Relaxed structures from a DFT study of Pt on Si's site at the Lomer edge dislocation in Si (Fd-3m)

They can include metastable forms and reference structures, such as a clean host or a free molecule. Learned potentials proposed many of the starting structures, and made any amorphous part.

The defect in the dipole's cell (PtSi559), relaxed in r2SCAN:
560
Lattice="19.118 -19.3038 -1.9265 19.1181 19.3038 1.9234 0 0 15.3992" pbc="T T T"
Si 29.317 -4.501 -0.123
Si 19.206 -17.246 0
Si 21.221 -15.863 -0.001
Si 17.391 -15.846 -0.002
Si 15.89 -11.686 -0.002
Si 19.626 -11.741 -0.002
Si 23.468 -11.727 -0.002
Si 12.124 -11.565 -0.002
Si 25.447 -10.36 -0.003
Si 14.046 -10.299 -0.001
Si 17.779 -10.323 -0.002
Si 21.547 -10.345 -0.002
Si 8.275 -6.476 0
Si 12.112 -6.476 0
Si 15.819 -6.314 0
Si 19.519 -6.197 -0.001
Si 23.38 -6.165 -0.001
Si 27.348 -5.987 -0.034
Si 31.279 -5.99 -0.03
Si 10.193 -5.239 0
Si 6.494 -5.025 0
Si 13.894 -5.025 -0.001
Si 17.567 -4.816 -0.001
Si 21.378 -4.805 -0.002
Si 25.261 -4.726 -0.013
Si 33.365 -4.729 -0.012
Si 9.003 -1.244 -0.001
Si 11.384 -1.244 0
Si 5.418 -0.763 0.001
Si 14.968 -0.762 -0.001
Si 1.553 -0.707 0.001
Si 18.835 -0.707 0
Si 22.702 -0.662 -0.001
Si 35.923 -0.661 -0.001
Si 26.649 -0.583 -0.041
Si 31.975 -0.583 -0.038
Si 18.855 -18.592 1.924
Si 17.579 -14.489 1.923
Si 21.398 -14.492 1.924
Si 19.53 -13.108 1.923
Si 23.398 -13.129 1.923
Si 15.823 -13 1.922
Si 10.194 -9.019 1.925
Si 14.045 -9.017 1.925
Si 17.777 -8.988 1.924
Si 21.545 -8.956 1.923
Si 25.45 -8.915 1.914
Si 29.312 -8.902 1.913
Si 8.264 -7.751 1.925
Si 12.123 -7.751 1.925
Si 15.888 -7.627 1.925
Si 19.62 -7.564 1.924
Si 23.46 -7.565 1.923
Si 27.38 -7.452 1.906
Si 10.193 -3.992 1.924
Si 6.585 -3.723 1.925
Si 13.802 -3.723 1.924
Si 17.382 -3.459 1.923
Si 21.205 -3.434 1.923
Si 25.153 -3.338 1.919
Si 33.472 -3.339 1.92
Si 29.313 -3.062 1.87
Si 8.505 -2.477 1.924
Si 11.882 -2.477 1.925
Si 4.991 -2.097 1.925
Si 15.396 -2.096 1.924
Si 19.189 -2.051 1.924
Si 23.045 -2.017 1.922
Si 35.578 -2.017 1.922
Si 27.045 -1.884 1.91
Si 31.58 -1.885 1.912
Si 7.942 1.9 1.925
Si 12.445 1.9 1.925
Si 3.944 2.026 1.925
Si 16.444 2.025 1.924
Si 20.3 2.057 1.925
Si 24.102 2.091 1.918
Si 34.523 2.092 1.918
Si 27.621 2.455 1.908
Si 31.004 2.454 1.909
Si 10.193 3.118 1.925
Si 6.048 3.349 1.925
Si 14.339 3.348 1.925
Si 18.285 3.441 1.925
Si 22.116 3.457 1.922
Si 25.704 3.71 1.92
Si 32.92 3.71 1.918
Si 29.313 3.969 1.912
Si 8.258 7.495 1.923
Si 12.13 7.495 1.924
Si 16.037 7.575 1.925
Si 19.881 7.562 1.924
Si 23.615 7.618 1.922
Si 27.381 7.739 1.922
Si 10.194 8.941 1.921
Si 14.059 8.943 1.924
Si 17.958 8.958 1.924
Si 21.727 8.981 1.923
Si 25.459 9.004 1.923
Si 29.312 9.006 1.922
Si 23.686 12.99 1.924
Si 16.127 13.137 1.927
Si 19.986 13.106 1.926
Si 18.128 14.499 1.924
Si 21.937 14.487 1.924
Si 19.203 -17.248 3.848
Si 21.219 -15.864 3.848
Si 17.391 -15.844 3.848
Si 15.889 -11.688 3.848
Si 19.625 -11.742 3.849
Si 23.472 -11.722 3.845
Si 12.122 -11.571 3.849
Si 25.452 -10.351 3.844
Si 14.044 -10.303 3.849
Si 17.778 -10.324 3.848
Si 21.547 -10.345 3.849
Si 8.274 -6.475 3.849
Si 12.113 -6.475 3.849
Si 15.822 -6.313 3.849
Si 19.524 -6.195 3.848
Si 23.39 -6.162 3.847
Si 27.347 -6.02 3.839
Si 31.277 -6.021 3.841
Si 10.193 -5.239 3.849
Si 6.492 -5.025 3.849
Si 13.895 -5.025 3.849
Si 17.572 -4.817 3.848
Si 21.387 -4.805 3.847
Si 25.28 -4.732 3.844
Si 33.344 -4.733 3.846
Si 29.312 -4.566 3.82
Si 9.003 -1.243 3.849
Si 11.384 -1.244 3.849
Si 5.415 -0.764 3.85
Si 14.971 -0.763 3.849
Si 1.546 -0.708 3.85
Si 18.841 -0.708 3.849
Si 22.714 -0.667 3.848
Si 35.91 -0.666 3.847
Si 26.659 -0.543 3.844
Si 31.967 -0.543 3.845
Si 7.548 0.548 3.85
Si 12.838 0.549 3.849
Si 3.609 0.671 3.85
Si 16.778 0.671 3.849
Si 20.651 0.712 3.848
Si 24.524 0.764 3.847
Si 34.101 0.765 3.846
Si 28.121 1.24 3.845
Si 30.503 1.24 3.845
Si 10.194 4.582 3.849
Si 6.173 4.748 3.849
Si 14.215 4.747 3.849
Si 18.108 4.811 3.85
Si 21.928 4.814 3.847
Si 25.61 5.014 3.845
Si 33.014 5.013 3.843
Si 29.312 5.22 3.839
Si 8.233 6.047 3.849
Si 12.154 6.046 3.849
Si 19.977 6.195 3.848
Si 23.683 6.304 3.847
Si 27.395 6.46 3.845
Si 31.23 6.461 3.844
Si 21.728 10.315 3.849
Si 25.46 10.287 3.849
Si 14.057 10.387 3.842
Si 16.046 11.737 3.849
Si 19.886 11.739 3.85
Si 23.618 11.676 3.849
Si 12.129 11.849 3.835
Si 22.124 15.843 3.849
Si 18.3 15.87 3.849
Si 20.316 17.253 3.849
Si 16.108 6.174 3.85
Si 17.961 10.347 3.85
Si 18.855 -18.592 5.773
Si 17.578 -14.49 5.774
Si 21.399 -14.49 5.771
Si 19.53 -13.109 5.774
Si 23.401 -13.125 5.772
Si 15.822 -13 5.774
Si 10.194 -9.018 5.774
Si 14.046 -9.016 5.773
Si 17.779 -8.987 5.773
Si 21.548 -8.953 5.772
Si 25.449 -8.919 5.772
Si 29.312 -8.91 5.772
Si 8.263 -7.751 5.774
Si 12.124 -7.751 5.773
Si 15.889 -7.627 5.773
Si 19.621 -7.563 5.773
Si 23.464 -7.563 5.772
Si 27.377 -7.466 5.772
Si 10.193 -3.992 5.774
Si 6.584 -3.723 5.774
Si 13.803 -3.723 5.773
Si 17.383 -3.46 5.773
Si 21.209 -3.435 5.773
Si 25.156 -3.339 5.772
Si 33.468 -3.34 5.773
Si 29.313 -3.093 5.773
Si 8.505 -2.477 5.774
Si 11.882 -2.478 5.774
Si 4.989 -2.098 5.775
Si 15.397 -2.097 5.773
Si 19.191 -2.052 5.773
Si 23.049 -2.019 5.772
Si 35.575 -2.019 5.772
Si 27.05 -1.89 5.772
Si 31.574 -1.891 5.773
Si 7.941 1.9 5.774
Si 12.445 1.9 5.774
Si 3.943 2.025 5.774
Si 16.445 2.025 5.774
Si 20.303 2.056 5.773
Si 24.101 2.097 5.772
Si 34.523 2.098 5.772
Si 27.623 2.471 5.772
Si 31.001 2.47 5.772
Si 10.193 3.119 5.774
Si 6.048 3.35 5.774
Si 14.339 3.349 5.774
Si 18.286 3.44 5.774
Si 22.115 3.459 5.773
Si 25.702 3.716 5.773
Si 32.922 3.716 5.772
Si 29.312 3.986 5.772
Si 8.259 7.499 5.771
Si 12.129 7.499 5.772
Si 16.034 7.58 5.773
Si 19.88 7.562 5.774
Si 23.616 7.616 5.773
Si 27.384 7.733 5.773
Si 10.194 8.947 5.77
Si 14.054 8.951 5.771
Si 17.958 8.957 5.774
Si 21.728 8.98 5.774
Si 25.461 9 5.773
Si 29.312 9.003 5.773
Si 23.684 12.99 5.773
Si 16.116 13.14 5.774
Si 19.981 13.108 5.774
Si 18.118 14.499 5.773
Si 21.933 14.486 5.773
Si 19.206 -17.246 7.696
Si 21.222 -15.862 7.696
Si 17.391 -15.846 7.699
Si 15.89 -11.687 7.698
Si 19.626 -11.741 7.697
Si 23.471 -11.723 7.699
Si 12.124 -11.565 7.699
Si 25.451 -10.352 7.7
Si 14.046 -10.3 7.698
Si 17.779 -10.324 7.698
Si 21.548 -10.344 7.697
Si 8.274 -6.475 7.698
Si 12.113 -6.475 7.698
Si 15.822 -6.313 7.698
Si 19.524 -6.195 7.697
Si 23.39 -6.163 7.698
Si 27.347 -6.02 7.705
Si 31.277 -6.02 7.706
Si 10.193 -5.239 7.699
Si 6.492 -5.025 7.699
Si 13.895 -5.025 7.698
Si 17.572 -4.817 7.698
Si 21.387 -4.805 7.698
Si 25.28 -4.732 7.699
Si 33.344 -4.733 7.7
Si 29.312 -4.566 7.726
Si 9.003 -1.243 7.698
Si 11.384 -1.244 7.699
Si 5.415 -0.764 7.699
Si 14.971 -0.763 7.698
Si 1.546 -0.708 7.699
Si 18.841 -0.708 7.698
Si 22.714 -0.667 7.697
Si 35.91 -0.666 7.697
Si 26.658 -0.543 7.699
Si 31.966 -0.543 7.701
Si 7.548 0.548 7.699
Si 12.838 0.548 7.698
Si 3.609 0.671 7.699
Si 16.778 0.671 7.698
Si 20.651 0.712 7.698
Si 24.524 0.765 7.698
Si 34.101 0.765 7.698
Si 28.12 1.24 7.699
Si 30.503 1.24 7.7
Si 10.193 4.584 7.699
Si 14.213 4.75 7.699
Si 6.173 4.75 7.698
Si 18.106 4.813 7.698
Si 21.926 4.814 7.698
Si 25.609 5.013 7.701
Si 33.014 5.013 7.7
Si 29.312 5.219 7.706
Si 8.234 6.051 7.699
Si 12.153 6.051 7.699
Si 16.104 6.177 7.699
Si 19.975 6.194 7.698
Si 23.683 6.303 7.699
Si 27.394 6.46 7.7
Si 31.229 6.46 7.7
Si 17.958 10.349 7.699
Si 21.727 10.317 7.698
Si 25.46 10.287 7.697
Si 14.056 10.384 7.699
Si 16.042 11.739 7.699
Si 19.883 11.74 7.698
Si 23.617 11.677 7.697
Si 12.129 11.837 7.7
Si 22.121 15.843 7.698
Si 18.297 15.869 7.699
Si 20.314 17.252 7.698
Si 18.863 -18.588 9.621
Si 17.58 -14.488 9.623
Si 21.398 -14.493 9.622
Si 19.531 -13.108 9.622
Si 23.397 -13.129 9.622
Si 15.822 -13 9.623
Si 10.194 -9.017 9.623
Si 14.046 -9.015 9.623
Si 17.778 -8.988 9.622
Si 21.545 -8.955 9.621
Si 25.449 -8.916 9.63
Si 29.312 -8.902 9.632
Si 8.263 -7.75 9.623
Si 12.124 -7.75 9.623
Si 15.889 -7.626 9.622
Si 19.62 -7.564 9.621
Si 23.46 -7.566 9.622
Si 27.378 -7.453 9.638
Si 10.193 -3.992 9.623
Si 6.585 -3.723 9.623
Si 13.802 -3.723 9.623
Si 17.381 -3.46 9.622
Si 21.205 -3.434 9.622
Si 25.153 -3.338 9.625
Si 33.472 -3.339 9.626
Si 8.505 -2.477 9.623
Si 11.882 -2.478 9.623
Si 4.991 -2.097 9.624
Si 15.396 -2.096 9.623
Si 19.189 -2.051 9.623
Si 23.045 -2.017 9.623
Si 35.578 -2.018 9.623
Si 27.045 -1.884 9.633
Si 31.58 -1.885 9.634
Si 7.942 1.901 9.623
Si 12.444 1.9 9.623
Si 3.944 2.026 9.623
Si 16.443 2.026 9.622
Si 20.299 2.058 9.621
Si 24.101 2.092 9.626
Si 34.523 2.091 9.627
Si 27.62 2.455 9.636
Si 31.003 2.454 9.636
Si 10.193 3.12 9.623
Si 14.338 3.349 9.623
Si 6.048 3.35 9.623
Si 18.284 3.441 9.622
Si 22.115 3.457 9.623
Si 25.703 3.71 9.627
Si 32.92 3.71 9.625
Si 29.312 3.969 9.632
Si 8.258 7.499 9.626
Si 12.129 7.499 9.626
Si 16.033 7.58 9.625
Si 19.88 7.562 9.622
Si 23.615 7.617 9.623
Si 27.382 7.738 9.623
Si 10.193 8.947 9.628
Si 14.053 8.951 9.627
Si 17.957 8.958 9.623
Si 21.727 8.98 9.622
Si 25.459 9.004 9.622
Si 29.312 9.006 9.622
Si 23.684 12.99 9.622
Si 16.116 13.14 9.624
Si 19.98 13.108 9.623
Si 18.118 14.499 9.624
Si 21.933 14.486 9.623
Si 29.312 -3.062 9.675
Si 19.205 -17.247 11.548
Si 21.221 -15.863 11.547
Si 17.393 -15.843 11.548
Si 15.891 -11.686 11.548
Si 19.626 -11.741 11.548
Si 23.468 -11.727 11.547
Si 12.125 -11.564 11.548
Si 25.447 -10.36 11.548
Si 14.047 -10.299 11.548
Si 17.779 -10.323 11.548
Si 21.547 -10.345 11.547
Si 8.275 -6.475 11.548
Si 12.112 -6.475 11.548
Si 15.82 -6.314 11.547
Si 19.519 -6.197 11.546
Si 23.38 -6.166 11.545
Si 10.193 -5.239 11.548
Si 6.494 -5.024 11.548
Si 13.894 -5.024 11.548
Si 17.568 -4.816 11.547
Si 21.378 -4.805 11.547
Si 9.003 -1.244 11.548
Si 11.384 -1.244 11.548
Si 5.418 -0.763 11.548
Si 14.968 -0.762 11.547
Si 1.553 -0.707 11.548
Si 18.834 -0.707 11.547
Si 22.701 -0.661 11.546
Si 35.923 -0.662 11.545
Si 7.55 0.549 11.548
Si 12.836 0.549 11.548
Si 3.613 0.672 11.548
Si 16.774 0.672 11.547
Si 20.642 0.715 11.545
Si 10.193 4.581 11.549
Si 6.172 4.748 11.548
Si 14.214 4.747 11.549
Si 18.108 4.811 11.547
Si 21.926 4.814 11.547
Si 25.609 5.014 11.55
Si 33.014 5.013 11.548
Si 29.312 5.226 11.549
Si 8.233 6.047 11.549
Si 12.154 6.046 11.549
Si 16.107 6.174 11.548
Si 19.975 6.195 11.547
Si 23.682 6.304 11.548
Si 27.392 6.463 11.548
Si 31.231 6.464 11.547
Si 17.96 10.347 11.548
Si 21.728 10.316 11.547
Si 25.459 10.289 11.547
Si 16.045 11.737 11.549
Si 19.885 11.74 11.547
Si 23.617 11.678 11.547
Si 22.123 15.843 11.548
Si 18.3 15.87 11.548
Si 20.316 17.252 11.547
Si 27.346 -5.988 11.577
Si 31.278 -5.988 11.578
Si 25.26 -4.726 11.557
Si 33.365 -4.728 11.558
Si 26.647 -0.581 11.582
Si 31.975 -0.584 11.586
Si 24.523 0.757 11.553
Si 34.102 0.756 11.554
Si 28.115 1.208 11.557
Si 30.507 1.206 11.557
Si 14.056 10.388 11.557
Si 12.127 11.85 11.565
Si 29.312 -4.499 11.669
Si 18.863 -18.589 13.475
Si 17.58 -14.489 13.473
Si 21.398 -14.493 13.472
Si 19.531 -13.108 13.473
Si 23.397 -13.13 13.472
Si 15.823 -13 13.472
Si 10.194 -9.017 13.473
Si 14.046 -9.014 13.473
Si 17.777 -8.987 13.473
Si 21.545 -8.954 13.472
Si 25.442 -8.926 13.472
Si 29.312 -8.907 13.472
Si 8.263 -7.75 13.474
Si 12.124 -7.75 13.473
Si 15.889 -7.626 13.473
Si 19.62 -7.562 13.472
Si 23.46 -7.564 13.472
Si 27.366 -7.47 13.472
Si 10.193 -3.993 13.474
Si 6.59 -3.724 13.474
Si 13.797 -3.724 13.473
Si 17.365 -3.461 13.473
Si 21.165 -3.437 13.472
Si 25.053 -3.322 13.471
Si 33.571 -3.325 13.473
Pt 29.312 -2.943 13.472
Si 8.508 -2.477 13.473
Si 11.879 -2.478 13.474
Si 5 -2.097 13.474
Si 15.386 -2.096 13.473
Si 19.166 -2.052 13.473
Si 22.985 -2.016 13.472
Si 27.006 -2.027 13.469
Si 31.618 -2.031 13.473
Si 35.639 -2.017 13.472
Si 7.942 1.9 13.473
Si 12.445 1.9 13.473
Si 3.944 2.025 13.474
Si 16.444 2.025 13.473
Si 20.301 2.057 13.472
Si 24.098 2.095 13.472
Si 34.527 2.095 13.471
Si 27.625 2.461 13.472
Si 30.999 2.46 13.472
Si 10.193 3.118 13.473
Si 6.048 3.349 13.473
Si 14.339 3.348 13.473
Si 18.285 3.441 13.473
Si 22.113 3.46 13.472
Si 25.703 3.71 13.473
Si 32.92 3.709 13.471
Si 29.312 3.978 13.472
Si 8.258 7.495 13.474
Si 12.13 7.495 13.474
Si 16.037 7.575 13.473
Si 19.881 7.562 13.473
Si 23.615 7.618 13.472
Si 27.381 7.74 13.472
Si 10.194 8.941 13.477
Si 14.059 8.943 13.475
Si 17.958 8.958 13.473
Si 21.727 8.981 13.473
Si 25.459 9.005 13.472
Si 29.312 9.006 13.472
Si 23.686 12.99 13.472
Si 16.126 13.137 13.472
Si 19.986 13.106 13.472
Si 18.127 14.499 13.474
Si 21.937 14.487 13.473
Si 7.55 0.549 15.399
Si 12.836 0.549 15.399
Si 3.613 0.672 15.4
Si 16.775 0.672 15.398
Si 20.643 0.716 15.4
Si 24.523 0.756 15.39
Si 34.102 0.757 15.389
Si 28.116 1.208 15.386
Si 30.508 1.207 15.386
Si 10.194 4.581 15.399
Si 6.172 4.747 15.398
Si 14.215 4.747 15.399
Si 18.109 4.811 15.398
Si 21.927 4.815 15.398
Si 25.609 5.014 15.396
Si 33.014 5.014 15.394
Si 29.312 5.226 15.394
Si 8.233 6.046 15.399
Si 12.155 6.045 15.399
Si 16.108 6.173 15.399
Si 19.976 6.195 15.398
Si 23.683 6.304 15.397
Si 27.393 6.463 15.396
Si 31.232 6.464 15.396
Si 17.961 10.348 15.399
Si 21.728 10.317 15.398
Si 25.459 10.289 15.397
Si 14.064 10.377 15.399
Si 16.046 11.738 15.399
Si 19.885 11.741 15.398
Si 23.617 11.678 15.397
Si 12.14 11.833 15.399
Si 22.139 15.842 15.398
Si 18.34 15.867 15.399
Si 20.339 17.252 15.398
